Relaxed surfaces of LiPtFeO4 (Imma)

Miller indices refer to the conventional cell with roughly a = 6.0 Å, b = 6.0 Å, c = 8.4 Å. A slab's termination, or an adsorbate's site, needn't be the most stable one. Unless it was free, the lattice is the bulk crystal's, which may come from another functional.

A (101) slab (12 Fe, 12 Li, 48 O and 12 Pt atoms), relaxed in r2SCAN:
84
Lattice="6.1268 0 0 0 10.3502 0 0 0 28.7795" pbc="T T F"
Fe 4.595 7.734 7.348
Li 1.532 6.031 8.194
Li 4.595 1.01 8.264
O 3.163 6.978 8.335
O 6.027 6.978 8.335
O 4.595 9.421 8.369
O 1.532 9.478 8.474
O 0.163 1.76 8.6
O 2.9 1.76 8.6
O 1.532 4.23 8.585
O 4.595 4.276 8.583
Fe 1.532 0.947 9.446
Pt 0.014 8.666 9.499
Pt 3.049 8.666 9.499
Pt 0.022 3.468 9.614
Pt 3.041 3.468 9.614
Fe 4.595 6.01 9.584
O 4.595 7.836 10.538
O 1.532 7.962 10.625
O 0.21 10.332 10.623
O 2.853 10.332 10.623
O 1.532 2.659 10.689
O 4.595 2.725 10.745
O 3.215 5.168 10.726
O 5.976 5.168 10.726
Li 4.595 0.84 11.302
Li 1.532 5.98 11.323
Fe 4.595 4.319 11.959
Fe 1.532 9.584 11.954
Li 4.595 7.911 12.608
Li 1.532 2.769 12.666
O 0.157 8.818 13.197
O 2.906 8.818 13.197
O 1.532 0.812 13.264
O 4.595 0.928 13.349
O 3.219 3.605 13.266
O 5.971 3.605 13.266
O 4.595 5.963 13.251
O 1.532 6.094 13.336
Pt 0 0.107 14.39
Pt 3.063 0.107 14.39
Fe 4.595 2.699 14.411
Pt 0 5.282 14.39
Pt 3.063 5.282 14.39
Fe 1.532 7.866 14.369
O 4.595 4.471 15.443
O 1.532 9.637 15.43
O 1.532 4.602 15.528
O 0.156 6.96 15.513
O 2.908 6.96 15.513
O 4.595 9.753 15.516
O 3.22 1.747 15.583
O 5.97 1.747 15.583
Li 4.595 7.795 16.113
Li 1.532 2.654 16.171
Fe 4.595 0.981 16.825
Fe 1.532 6.246 16.82
Li 4.595 4.585 17.456
Li 1.532 9.725 17.478
O 1.532 7.84 18.034
O 0.151 5.397 18.053
O 2.912 5.397 18.053
O 4.595 7.906 18.09
O 3.274 0.233 18.157
O 5.917 0.233 18.157
O 4.595 2.603 18.154
O 1.532 2.729 18.242
Fe 1.532 4.555 19.196
Pt 3.086 7.097 19.165
Pt 6.104 7.097 19.165
Pt 3.078 1.899 19.28
Pt 6.113 1.899 19.28
Fe 4.595 9.618 19.333
O 1.532 6.289 20.196
O 4.595 6.336 20.195
O 3.227 8.805 20.179
O 5.963 8.805 20.179
O 4.595 1.087 20.305
O 1.532 1.144 20.411
O 0.1 3.587 20.445
O 2.964 3.587 20.445
Li 1.532 9.555 20.515
Li 4.595 4.535 20.586
Fe 1.532 2.83 21.432

A (101) slab (12 Fe, 12 Li, 48 O and 12 Pt atoms), relaxed in r2SCAN with the first 28 atoms held:
84
Lattice="6.1268 0 0 0 10.3502 0 0 0 28.1009" pbc="T T F"
Fe 4.595 1.006 11.963
Fe 1.532 6.181 11.963
Li 4.595 4.568 12.642
Li 1.532 9.743 12.642
O 3.22 0.243 13.233
O 5.97 0.243 13.233
O 0.157 5.418 13.233
O 2.906 5.418 13.233
O 4.595 2.605 13.26
O 1.532 2.72 13.34
O 1.532 7.781 13.26
O 4.595 7.895 13.34
Pt 0 1.904 14.39
Pt 3.063 1.904 14.39
Fe 1.532 4.492 14.39
Pt 0 7.079 14.39
Pt 3.063 7.079 14.39
Fe 4.595 9.667 14.39
O 4.595 1.089 15.439
O 1.532 6.264 15.439
O 1.532 1.203 15.519
O 0.157 3.566 15.546
O 2.906 3.566 15.546
O 4.595 6.378 15.519
O 3.22 8.741 15.546
O 5.97 8.741 15.546
Li 4.595 4.416 16.138
Li 1.532 9.591 16.138
Fe 4.595 4.327 7.335
Fe 1.532 9.502 7.334
O 1.532 0.844 8.345
Li 1.532 2.723 8.272
O 3.141 3.606 8.29
O 6.049 3.606 8.29
O 4.595 6.019 8.345
Li 4.595 7.898 8.272
O 0.078 8.781 8.29
O 2.986 8.781 8.29
O 4.595 0.952 8.476
O 1.532 6.127 8.476
Pt 3.074 0.106 9.487
Pt 6.116 0.106 9.487
Pt 0.011 5.281 9.486
Pt 3.053 5.281 9.486
Fe 4.595 2.674 9.57
Fe 1.532 7.849 9.57
O 4.595 4.445 10.52
O 1.532 9.619 10.52
O 1.532 4.576 10.604
O 4.595 9.751 10.604
O 3.186 1.738 10.66
O 6.004 1.738 10.66
O 0.123 6.914 10.659
O 2.941 6.914 10.659
Li 1.532 2.572 11.379
Li 4.595 7.747 11.379
Fe 1.532 2.836 16.864
Fe 4.595 8.011 16.864
Li 4.595 1.187 17.55
Li 1.532 6.362 17.55
O 0.219 2.015 18.123
O 2.845 2.015 18.123
O 1.532 4.457 18.064
O 4.595 4.511 18.098
O 3.282 7.19 18.123
O 5.908 7.19 18.123
O 4.595 9.632 18.063
O 1.532 9.686 18.098
Pt 3.083 3.733 19.191
Pt 6.107 3.733 19.191
Pt 0.019 8.908 19.191
Pt 3.044 8.908 19.191
Fe 1.532 1.128 19.334
Fe 4.595 6.303 19.334
O 0.162 0.282 20.155
O 2.901 0.282 20.155
O 1.532 2.952 20.229
O 4.595 2.96 20.189
O 3.225 5.457 20.155
O 5.965 5.457 20.155
O 1.532 8.135 20.189
O 4.595 8.127 20.229
Li 4.595 1.101 20.615
Li 1.532 6.276 20.615

A (001) slab (8 Fe, 8 Li, 32 O and 8 Pt atoms, net moment 0.1 μB), relaxed in r2SCAN with the first 28 atoms held:
56
Lattice="5.9132 0 0 0 6.1268 0 0 0 30.0916" pbc="T T F"
Pt 2.957 0 11.427
Pt 2.957 3.063 11.427
O 1.629 4.595 11.357
O 4.284 4.595 11.357
O 1.629 1.532 11.497
O 4.284 1.532 11.497
Li 0 4.595 12.615
O 2.957 0.157 13.452
O 2.957 2.906 13.452
Fe 1.478 1.532 13.551
Fe 4.435 1.532 13.551
O 0 0.157 13.65
O 0 2.906 13.65
Li 2.957 4.595 14.487
O 1.327 1.532 15.605
O 4.586 1.532 15.605
Pt 0 0 15.675
Pt 0 3.063 15.675
O 1.327 4.595 15.744
O 4.586 4.595 15.744
Li 2.957 1.532 16.862
O 0 3.22 17.699
O 0 5.97 17.699
Fe 1.478 4.595 17.798
Fe 4.435 4.595 17.798
O 2.957 3.22 17.897
O 2.957 5.97 17.897
Li 0 1.532 18.734
O 1.263 1.532 7.107
O 4.651 1.532 7.107
Pt 0 0.035 7.267
Pt 0 3.029 7.267
O 1.299 4.595 7.318
O 4.614 4.595 7.318
Li 2.957 1.532 8.175
O 0 3.219 9.224
O 0 5.971 9.224
Fe 1.535 4.595 9.251
Fe 4.378 4.595 9.251
O 2.957 3.203 9.411
O 2.957 5.987 9.411
Li 0 1.532 10.27
Pt 2.957 0.004 19.915
O 1.633 1.532 19.924
O 4.28 1.532 19.924
Pt 2.957 3.059 19.915
O 1.635 4.595 19.876
O 4.278 4.595 19.876
Li 0 4.595 21.2
Fe 1.355 1.532 21.915
Fe 4.558 1.532 21.915
O 2.957 0.211 21.959
O 2.957 2.852 21.959
O 0 0.213 22.104
O 0 2.851 22.104
Li 2.957 4.595 22.512

A (110) slab (12 Fe, 12 Li, 48 O and 12 Pt atoms), relaxed in r2SCAN:
84
Lattice="8.4947 0 0 0 8.5149 0 0 0 26.9843" pbc="T T F"
Li 2.56 3.661 7.876
O 6.515 2.301 7.969
O 2.201 6.449 8.033
O 8.423 4.109 8.133
O 4.049 8.317 8.06
O 0.108 0.1 8.331
O 1.989 1.912 8.312
Pt 8.436 2.134 8.274
Fe 6.521 4.18 8.317
O 4.312 4.315 8.306
O 6.183 6.126 8.307
Pt 4.164 6.378 8.256
Fe 2.149 8.344 8.298
Li 5.471 0.889 8.912
Li 1.039 5.347 9.184
O 0.145 1.887 10.217
O 4.334 6.12 10.195
Fe 6.429 6.317 10.229
Fe 2.243 1.965 10.282
O 2.258 4 10.331
Pt 4.292 4.116 10.313
O 6.309 4.242 10.272
Pt 0.027 8.399 10.325
O 2.05 8.465 10.268
O 4.247 2.103 10.416
O 8.439 6.388 10.423
O 6.49 8.31 10.388
Li 7.308 3.031 11.425
Li 3.066 7.282 11.431
O 2.249 2.029 12.302
O 4.197 3.928 12.342
O 6.478 6.301 12.299
Pt 4.276 1.909 12.437
Fe 2.141 4.043 12.386
Pt 0.006 6.167 12.432
O 8.43 8.185 12.364
Fe 6.389 8.303 12.416
O 0.086 4.137 12.527
O 2.031 6.041 12.532
O 4.333 8.399 12.539
O 6.294 1.799 12.571
Li 1.214 0.794 13.502
Li 5.461 5.061 13.48
O 2.046 4.055 14.412
O 0.086 5.971 14.444
O 4.333 1.718 14.455
Pt 0.028 3.946 14.545
O 6.278 8.328 14.451
Fe 6.388 1.811 14.596
O 8.445 1.927 14.64
Fe 2.141 6.067 14.566
O 4.182 6.185 14.619
Pt 4.253 8.203 14.55
O 6.496 3.826 14.681
O 2.23 8.069 14.684
Li 3.061 2.824 15.558
Li 7.312 7.088 15.551
O -0.001 3.752 16.566
O 2.243 6.06 16.595
O 4.191 7.982 16.56
O 2.061 1.613 16.711
Pt 0.044 1.738 16.67
O 6.505 1.855 16.651
Fe 6.49 3.89 16.699
O 6.297 5.905 16.714
Pt 4.274 5.971 16.657
O 4.392 3.968 16.765
Fe 2.182 8.053 16.754
O 0.086 8.249 16.788
Li 5.287 0.509 17.798
Li 1.224 4.966 18.071
O 0.064 1.539 18.677
Fe 2.273 1.674 18.666
Pt 4.187 3.72 18.708
O 6.236 3.943 18.671
O 4.354 5.755 18.652
Fe 6.396 6.025 18.684
Pt 8.411 7.991 18.727
O 1.935 8.244 18.676
O 4.175 1.746 18.85
O 8.296 6.052 18.924
O 6.448 7.919 18.95
O 2.266 3.553 19.015
Li 6.808 2.195 19.107

A (211) slab (20 Fe, 20 Li, 80 O and 20 Pt atoms), relaxed in r2SCAN with the first 52 atoms held:
140
Lattice="10.4737 0 0 -3.3057 11.5644 0 0 0 26.9103" pbc="T T F"
O 1.711 1.797 11.111
O 0.839 4.959 11.125
O 0.058 7.579 11.111
O -0.813 10.742 11.125
Pt 3.445 0.888 11.651
Pt 1.792 6.671 11.651
O 4.397 2.6 12.178
O 3.526 5.762 12.192
O 2.745 8.382 12.178
O 1.873 11.544 12.192
O -1.55 5.663 12.251
O -3.203 11.445 12.251
O 9.634 2.754 12.437
O 7.981 8.536 12.437
Li 7.096 5.006 12.642
Li 5.443 10.788 12.642
Fe 0.826 1.644 12.922
Fe 6.063 1.644 12.922
Pt 0 4.535 12.922
Fe -0.826 7.426 12.922
Fe 4.41 7.426 12.922
Pt -1.653 10.318 12.922
Li 3.378 4.065 13.202
Li 1.725 9.847 13.202
O 2.492 0.535 13.406
O 0.839 6.317 13.406
O 1.55 3.408 13.592
O -0.103 9.19 13.592
O 7.729 0.689 13.666
O 6.948 3.308 13.652
O 6.076 6.471 13.666
O 5.295 9.091 13.652
Pt 8.682 2.4 14.192
Pt 7.029 8.182 14.192
O -0.058 1.492 14.733
O -0.839 4.111 14.719
O -1.711 7.274 14.733
O -2.492 9.894 14.719
O 5.34 1.392 14.792
O 3.687 7.174 14.792
O 4.397 4.266 14.978
O 2.745 10.048 14.978
Li 3.512 0.736 15.183
Li 1.859 6.518 15.183
Pt 6.89 0.265 15.463
Fe 0.826 3.156 15.463
Fe 6.063 3.156 15.463
Pt 5.237 6.047 15.463
Fe -0.826 8.938 15.463
Fe 4.41 8.938 15.463
Li 8.614 5.577 15.743
Li 6.962 11.359 15.743
O 3.742 2.823 7.104
O 2.089 8.605 7.104
O 8.926 2.693 7.241
O 7.273 8.475 7.241
O 8.037 5.538 7.423
O 6.384 11.32 7.423
Li 7.23 1.968 7.736
Li 5.577 7.75 7.736
Pt -0.058 1.606 7.936
Fe 4.406 4.178 7.891
Pt -1.711 7.388 7.936
Fe 2.754 9.96 7.891
Fe -0.874 4.315 7.957
Fe -2.527 10.097 7.957
Li 3.124 1.477 8.225
Li 1.472 7.259 8.225
O 0.734 3.357 8.354
O -0.919 9.139 8.354
O 6.892 0.171 8.474
O 1.518 0.411 8.509
O 5.239 5.954 8.474
O -0.135 6.193 8.509
O 6.152 3.411 8.621
O 4.499 9.193 8.621
Pt 7.021 5.148 9.116
Pt 5.368 10.93 9.116
O 9.601 1.081 9.639
O 7.948 6.863 9.639
O 8.729 4.275 9.741
O 7.076 10.057 9.741
O 3.657 4.113 9.755
O 2.004 9.896 9.755
O 4.386 1.233 9.89
O 2.733 7.015 9.89
Li 1.782 3.525 10.036
Li 0.129 9.307 10.036
Fe 6.054 0.11 10.343
Fe 4.401 5.893 10.343
Fe 0.888 0.141 10.366
Pt 5.239 3.007 10.391
Fe -0.764 5.923 10.366
Pt 3.586 8.789 10.391
Li 8.59 2.593 10.729
Li 6.937 8.375 10.73
O 6.04 4.794 10.882
O 4.387 10.576 10.882
O 6.791 1.871 11.035
O 5.139 7.653 11.035
O 7.732 2.047 15.951
O 6.079 7.829 15.951
O 1.729 4.837 16.099
O 6.77 4.94 16.119
O 0.076 10.619 16.098
O 5.117 10.722 16.119
O 2.505 2.202 16.174
O 0.852 7.984 16.174
Pt 3.429 3.918 16.713
Pt 1.776 9.7 16.713
O 4.39 5.611 17.249
O 2.738 11.394 17.249
O 5.137 3.028 17.317
O 3.484 8.81 17.317
O 0.149 3.021 17.386
O -1.504 8.803 17.386
O -0.671 5.631 17.594
O -2.324 11.413 17.594
Li 8.717 2.478 17.762
Li 7.064 8.261 17.762
Fe 0.931 4.736 17.916
Fe -0.722 10.518 17.916
Pt 1.645 1.754 18.002
Fe 6.135 4.618 18.027
Pt -0.008 7.536 18.002
Fe 4.482 10.4 18.027
Li 4.936 1.235 18.06
Li 3.283 7.017 18.06
O 2.402 3.579 18.435
O 0.749 9.361 18.435
O 3.174 0.55 18.518
O 7.739 3.86 18.512
O 1.521 6.332 18.519
O 6.086 9.642 18.513
Pt 8.285 5.735 18.944
Pt 6.632 11.517 18.944
O 8.086 0.238 19.277
O 6.433 6.019 19.278
O 0.587 1.329 19.609
O -1.066 7.111 19.609

A (001) slab (16 Fe, 16 Li, 64 O and 16 Pt atoms), relaxed in r2SCAN:
112
Lattice="6.1268 0 0 0 11.8264 0 0 0 31.349" pbc="T T F"
O 4.595 1.683 7.162
O 4.595 4.23 7.162
O 1.532 1.655 7.307
Pt 3.093 2.957 7.274
Pt 6.097 2.957 7.274
O 1.532 4.259 7.307
Li 4.595 0.238 8.487
Li 4.595 5.675 8.487
O 0.162 2.957 9.219
O 2.901 2.957 9.219
Fe 1.532 1.365 9.252
Fe 1.532 4.549 9.252
O 0.21 8.87 9.256
O 2.854 8.87 9.256
O 0.156 5.944 9.401
O 2.907 5.944 9.401
Fe 1.532 7.537 9.428
Fe 1.532 10.202 9.428
O 0.156 11.795 9.401
O 2.907 11.795 9.401
Li 4.595 8.87 10.105
Li 4.595 2.957 10.292
O 1.532 1.331 11.344
O 1.532 4.583 11.344
Pt 0.001 5.915 11.431
Pt 3.063 5.915 11.431
O 1.532 7.233 11.421
O 1.532 10.506 11.421
Pt 0.001 11.825 11.431
Pt 3.063 11.825 11.431
O 4.595 1.327 11.476
O 4.595 4.587 11.476
O 4.595 7.239 11.506
O 4.595 10.5 11.506
Li 1.532 2.957 12.597
Li 1.532 8.87 12.648
O 3.222 0.007 13.453
O 5.968 0.007 13.453
Fe 4.595 1.48 13.549
Fe 4.595 4.433 13.549
O 3.222 5.906 13.453
O 5.968 5.906 13.453
Fe 4.595 7.393 13.548
Fe 4.595 10.347 13.548
O 3.221 2.957 13.639
O 5.969 2.957 13.639
O 3.222 8.87 13.663
O 5.969 8.87 13.663
Li 1.532 0.003 14.488
Li 1.532 5.91 14.488
O 4.595 1.629 15.598
O 4.595 4.284 15.598
O 4.595 7.543 15.609
O 4.595 10.197 15.609
O 1.532 1.63 15.74
Pt 0.001 2.957 15.665
Pt 3.062 2.957 15.665
O 1.532 4.284 15.74
Pt 3.064 8.87 15.683
Pt 6.126 8.87 15.683
O 1.532 7.542 15.751
O 1.532 10.197 15.751
Li 4.595 5.916 16.861
Li 4.595 11.823 16.861
O 0.158 2.957 17.686
O 2.905 2.957 17.686
O 0.158 8.87 17.71
O 2.906 8.87 17.71
Fe 1.532 1.48 17.8
Fe 1.532 4.434 17.8
Fe 1.532 7.393 17.8
Fe 1.532 10.347 17.8
O 0.159 5.92 17.896
O 2.905 5.92 17.896
O 0.159 11.819 17.896
O 2.905 11.819 17.896
Li 4.595 2.957 18.701
Li 4.595 8.87 18.752
O 1.532 1.326 19.843
O 1.532 4.587 19.843
Pt 3.064 0.002 19.918
Pt 6.126 0.002 19.918
O 4.595 1.32 19.928
O 4.595 4.593 19.928
Pt 3.064 5.911 19.918
Pt 6.126 5.911 19.918
O 1.532 7.24 19.872
O 1.532 10.5 19.872
O 4.595 7.244 20.005
O 4.595 10.496 20.005
Li 1.532 8.87 21.057
Li 1.532 2.957 21.244
O 3.22 0.031 21.948
O 5.97 0.031 21.948
Fe 4.595 1.625 21.921
Fe 4.595 4.288 21.921
O 3.22 5.882 21.948
O 5.97 5.882 21.948
O 3.272 2.957 22.094
O 5.918 2.957 22.094
Fe 4.595 7.278 22.096
O 3.225 8.87 22.13
O 5.965 8.87 22.13
Fe 4.595 10.462 22.096
Li 1.532 6.151 22.861
Li 1.532 11.589 22.861
O 4.595 7.568 24.041
O 4.595 10.172 24.041
Pt 0.03 8.87 24.074
Pt 3.034 8.87 24.074
O 1.532 7.596 24.186
O 1.532 10.143 24.186
